Relaxed surfaces of ZnGeIn2N4 (I-42m)

Miller indices refer to the conventional cell with roughly a = 4.8 Å, c = 9.4 Å. A slab's termination, or an adsorbate's site, needn't be the most stable one. Unless it was free, the lattice is the bulk crystal's, which may come from another functional.

A (110) slab (4 Ge, 8 In, 16 N and 4 Zn atoms), relaxed in r2SCAN+rVV10 with the first 16 atoms held:
32
Lattice="5.7704 0 0 -1.8429 5.4681 0 0 0 26.2417" pbc="T T F"
Zn 0 0 10.536
N 0.213 2.067 10.536
Ge 1.964 2.734 10.536
N 2.036 4.606 10.536
N 2.803 2.131 12.099
In 2.885 0 12.219
In -0.921 2.734 12.219
N -1.004 4.865 12.339
Ge 0 0 13.902
N 0.072 1.872 13.902
Zn 1.964 2.734 13.902
N 2.176 4.801 13.902
N -1.004 4.865 15.465
In 2.885 0 15.585
In -0.921 2.734 15.585
N 2.803 2.131 15.705
N 0.134 1.852 7.114
N 2.215 4.75 7.114
Ge 5.602 0.121 7.44
Zn 1.794 2.856 7.392
N -0.954 4.829 8.744
In 2.901 0.004 8.789
In 4.85 2.718 8.789
N 2.828 2.114 8.996
Zn 5.766 0.003 17.316
N 0.211 2.06 17.31
Ge 1.968 2.731 17.285
N 2.042 4.611 17.31
In 2.695 0.057 18.844
N 2.824 2.116 18.803
In 4.734 2.896 18.844
N -1.073 4.915 19.129

A (102) slab (7 Ge, 14 In, 28 N and 7 Zn atoms), relaxed in r2SCAN+rVV10:
56
Lattice="4.7605 0 0 0 13.3609 0 0 0 24.6756" pbc="T T F"
N 3.648 1.589 7.131
N 3.597 5.181 7.322
N 3.802 8.194 7.333
In 4.587 3.363 7.417
N 3.405 11.727 7.409
In 4.629 10.096 7.477
Zn 4.536 13.32 7.551
Ge 4.569 6.613 7.655
In 2.411 1.638 8.872
N 1.184 6.589 8.874
N 1.294 13.171 8.939
Zn 2.384 4.934 9.008
In 2.383 8.344 8.97
N 1.304 10.151 9.027
Ge 2.407 11.676 8.957
N 1.141 3.352 9.138
N 3.515 11.606 10.503
N 3.696 4.8 10.632
N 3.649 1.785 10.689
Ge 0.029 3.266 10.664
In 0.032 6.618 10.737
Zn 0.014 9.982 10.673
In 0.021 13.339 10.663
N 3.511 8.325 10.812
N 1.126 3.219 12.183
Zn 2.416 1.592 12.338
In 2.416 4.903 12.348
Ge 2.42 8.272 12.338
N 1.323 9.789 12.268
In 2.416 11.642 12.328
N 1.323 6.756 12.408
N 1.126 13.326 12.492
N 3.511 8.22 13.863
In 0.032 9.926 13.938
N 3.649 1.399 13.986
In 0.021 3.206 14.013
Zn 0.014 6.562 14.003
N 3.696 11.744 14.043
Ge 0.029 13.279 14.012
N 3.515 4.939 14.173
N 1.141 13.192 15.538
N 1.304 6.393 15.648
N 1.294 3.374 15.737
Ge 2.407 4.868 15.718
In 2.383 8.201 15.706
Zn 2.384 11.61 15.667
In 2.411 1.545 15.804
N 1.184 9.956 15.801
Ge 4.569 9.932 17.021
Zn 4.536 3.225 17.125
In 4.629 6.449 17.198
N 3.405 4.818 17.267
N 3.802 8.351 17.343
In 4.587 13.182 17.259
N 3.597 11.364 17.354
N 3.648 1.594 17.545

A (101) slab (6 Ge, 12 In, 24 N and 6 Zn atoms), relaxed in r2SCAN+rVV10:
48
Lattice="4.7605 0 0 0 10.5131 0 0 0 27.0735" pbc="T T F"
N 0.588 3.328 7.721
N 3.471 9.044 7.741
Zn 0.091 10.276 7.785
In 2.338 2.46 8.264
In 4.614 7.353 8.304
N 1.492 0.457 8.803
N 3.729 5.594 8.805
Ge 4.754 4.125 9.246
Ge 2.48 9.443 9.288
N 1.327 8.026 9.722
N 3.574 2.791 9.941
In 2.365 6.217 10.295
In 0.037 1.116 10.369
N 1.125 4.553 10.731
N 3.576 9.882 10.747
Zn 0.035 8.354 11.406
Zn 2.364 3.11 11.517
N 3.494 6.862 12.025
N 1.115 1.591 12.137
In 4.754 5.175 12.427
In 2.429 10.456 12.477
N 1.299 8.711 12.98
N 3.673 3.449 13.084
Ge 2.397 7.275 13.481
Ge 0.017 2.027 13.592
N 1.293 5.854 13.99
N 3.679 0.591 14.093
In 2.374 4.127 14.646
In 0.049 9.36 14.597
N 3.495 7.712 14.937
N 1.114 2.441 15.049
Zn 4.745 6.193 15.557
Zn 2.415 0.949 15.668
N 3.506 4.75 16.343
N 1.196 9.934 16.326
In 2.418 8.187 16.704
In 4.745 3.086 16.779
N 1.194 6.512 17.133
N 3.707 1.276 17.351
Ge 2.374 5.178 17.828
Ge 0.1 10.373 17.786
N 1.349 3.709 18.268
N 3.872 8.846 18.27
In 2.234 1.95 18.77
In 4.718 6.842 18.809
N 1.091 0.258 19.332
Zn 2.471 9.54 19.288
N 2.969 5.974 19.353

A (100) slab (10 Ge, 20 In, 40 N and 10 Zn atoms), relaxed in r2SCAN+rVV10 with the first 24 atoms held:
80
Lattice="9.3735 0 0 0 9.521 0 0 0 26.2413" pbc="T T F"
N 1.033 1.275 11.931
N 8.34 3.486 11.931
N 1.033 6.036 11.931
N 8.34 8.246 11.931
N 5.72 1.105 12.1
N 3.653 3.655 12.1
N 5.72 5.866 12.1
N 3.653 8.416 12.1
Zn 0 0 13.206
Ge 4.687 0 13.206
In 2.343 2.38 13.206
In 7.03 2.38 13.206
Zn 0 4.761 13.206
Ge 4.687 4.761 13.206
In 2.343 7.141 13.206
In 7.03 7.141 13.206
N 3.653 1.105 14.311
N 5.72 3.655 14.311
N 3.653 5.866 14.311
N 5.72 8.416 14.311
N 8.34 1.275 14.48
N 1.033 3.486 14.48
N 8.34 6.036 14.48
N 1.033 8.246 14.48
N 7.392 5.198 6.213
N 8.01 4.551 6.852
N 3.681 3.8 7.279
N 5.841 0.655 7.355
N 1.889 0.292 7.624
N 2.768 8.972 7.712
In 7.139 8.359 7.766
In 2.004 6.786 8.173
In 2.472 2.43 8.266
In 6.74 2.189 8.395
Ge 4.6 0.105 8.58
Zn 0.048 9.374 8.638
Ge 4.427 4.558 8.658
Zn 0.176 4.992 8.783
N 5.797 3.679 9.546
N 3.643 5.949 9.545
N 5.618 8.33 9.474
N 8.317 1.291 9.627
N 1.041 3.403 9.635
N 3.661 1.254 9.674
N 8.298 6.139 9.7
N 1.102 8.158 9.77
Ge 9.358 2.369 10.812
In 2.322 4.762 10.826
In 7.076 4.849 10.791
Zn 4.699 7.126 10.803
Ge 9.352 7.13 10.826
In 6.974 9.436 10.795
In 2.353 9.513 10.83
Zn 4.703 2.402 10.921
In 2.345 0.065 15.611
Ge 0.005 2.381 15.571
Zn 4.635 2.36 15.596
In 2.425 4.666 15.602
In 6.948 4.857 15.602
Ge 9.368 7.139 15.572
Zn 4.738 7.159 15.59
In 7.029 9.456 15.609
N 8.272 3.446 16.649
N 1.083 1.404 16.738
N 1.102 6.077 16.651
N 8.29 8.116 16.738
N 5.735 1.057 16.904
N 3.675 3.513 16.925
N 5.697 6.009 16.923
N 3.638 8.464 16.903
Zn 0 0 17.227
Zn 0 4.761 17.68
In 6.789 2.563 17.936
Ge 4.687 4.761 17.935
In 2.585 6.959 17.937
Ge 4.695 9.512 18.062
In 2.139 3.565 18.667
In 7.235 5.959 18.667
N 6.022 4.094 19.016
N 3.353 5.429 19.018

A (110) slab (8 Ge, 16 In, 32 N and 8 Zn atoms), relaxed in r2SCAN+rVV10:
64
Lattice="6.7324 0 0 0 9.3735 0 0 0 27.8048" pbc="T T F"
N 1.575 0.904 7.207
N 5.157 0.904 7.207
Ge 0 0.105 7.378
Zn 3.366 0.217 7.435
N 0 7.716 7.912
In 1.718 2.531 8.634
In 5.015 2.531 8.634
N 3.366 3.796 8.766
In 1.673 6.956 8.865
In 5.06 6.956 8.865
N 0 3.644 9.046
N 3.366 8.218 8.974
N 1.8 1.031 10.436
N 4.932 1.031 10.436
Ge 0 4.648 10.542
Zn 3.366 4.63 10.522
N 1.549 5.731 10.549
N 5.183 5.731 10.549
Ge 3.366 9.371 10.535
Zn 0 0.235 10.765
N 0 3.668 12.15
N 3.366 8.348 12.098
In 1.693 2.357 12.154
In 5.04 2.357 12.154
In 1.686 7.042 12.24
In 5.046 7.042 12.24
N 0 8.355 12.35
N 3.366 3.662 12.353
Ge 0 0.023 13.913
Zn 3.366 0.013 13.889
N 1.564 1.059 13.876
N 5.169 1.059 13.876
Zn 0 4.699 13.916
Ge 3.366 4.71 13.892
N 1.802 5.745 13.929
N 4.93 5.745 13.929
N 3.366 3.669 15.455
N 0 8.349 15.452
In 1.68 2.355 15.565
In 5.052 2.355 15.565
N 0 3.661 15.707
In 1.674 7.044 15.651
In 5.059 7.044 15.651
N 3.366 8.354 15.655
Zn 3.366 4.921 17.04
N 1.817 1.044 17.256
N 4.915 1.044 17.256
Ge 0 4.684 17.27
Zn 0 9.317 17.283
Ge 3.366 9.334 17.262
N 1.566 5.718 17.369
N 5.167 5.718 17.369
N 0 3.531 18.831
N 3.366 8.33 18.759
In 1.694 2.269 18.94
In 5.039 2.269 18.94
N 0 8.482 19.039
In 1.649 7.217 19.17
In 5.084 7.217 19.17
N 3.366 3.029 19.893
Ge 3.366 4.792 20.427
Zn 0 4.904 20.37
N 1.791 5.591 20.597
N 4.941 5.591 20.597
